Relaxed structures from a DFT study of a 5-layer stack of WS2 in AbA BcB AbA BcB CaC stacking; sites lettered from the bottom, anions in capitals

They can include metastable forms, forms that only their symmetry keeps from distorting, and reference structures, such as a clean host or a free molecule. Many lattices were held, and may come from another functional.

A free-standing sheet (10 S and 5 W atoms), relaxed in r2SCAN+rVV10:
15
Lattice="2.7482 -1.5867 0 2.7482 1.5867 0 0 0 43" pbc="T T F"
S 0 0 7.427
W 1.832 0 8.992
S 0 0 10.557
S 1.832 0 13.686
W 3.664 0 15.251
S 1.832 0 16.815
S 0 0 19.936
W 1.832 0 21.5
S 0 0 23.065
S 1.832 0 26.185
W 3.664 0 27.749
S 1.832 0 29.314
S 3.664 0 32.443
W 0 0 34.007
S 3.664 0 35.572

A free-standing sheet (10 S and 5 W atoms), relaxed in rev-vdW-DF2:
15
Lattice="2.7455 -1.5851 0 2.7455 1.5851 0 0 0 43" pbc="T T F"
S 0 0 7.503
W 1.83 0 9.081
S 0 0 10.661
S 1.83 0 13.712
W 3.661 0 15.291
S 1.83 0 16.87
S 0 0 19.92
W 1.83 0 21.5
S 0 0 23.08
S 1.83 0 26.13
W 3.661 0 27.709
S 1.83 0 29.289
S 3.661 0 32.34
W 0 0 33.919
S 3.661 0 35.497

A free-standing sheet (10 S and 5 W atoms), relaxed in optB86b-vdW:
15
Lattice="2.7439 -1.5842 0 2.7439 1.5842 0 0 0 43" pbc="T T F"
S 0 0 7.468
W 1.829 0 9.047
S 0 0 10.627
S 1.829 0 13.694
W 3.659 0 15.274
S 1.829 0 16.854
S 0 0 19.92
W 1.829 0 21.5
S 0 0 23.08
S 1.829 0 26.146
W 3.659 0 27.726
S 1.829 0 29.306
S 3.659 0 32.373
W 0 0 33.953
S 3.659 0 35.532

A free-standing sheet (10 S and 5 W atoms), relaxed in LDA:
15
Lattice="2.7114 -1.5654 0 2.7114 1.5654 0 0 0 43" pbc="T T F"
S 0 0 7.79
W 1.808 0 9.355
S 0 0 10.921
S 1.808 0 13.858
W 3.615 0 15.424
S 1.808 0 16.99
S 0 0 19.934
W 1.808 0 21.5
S 0 0 23.066
S 1.808 0 26.01
W 3.615 0 27.576
S 1.808 0 29.143
S 3.615 0 32.079
W 0 0 33.645
S 3.615 0 35.21
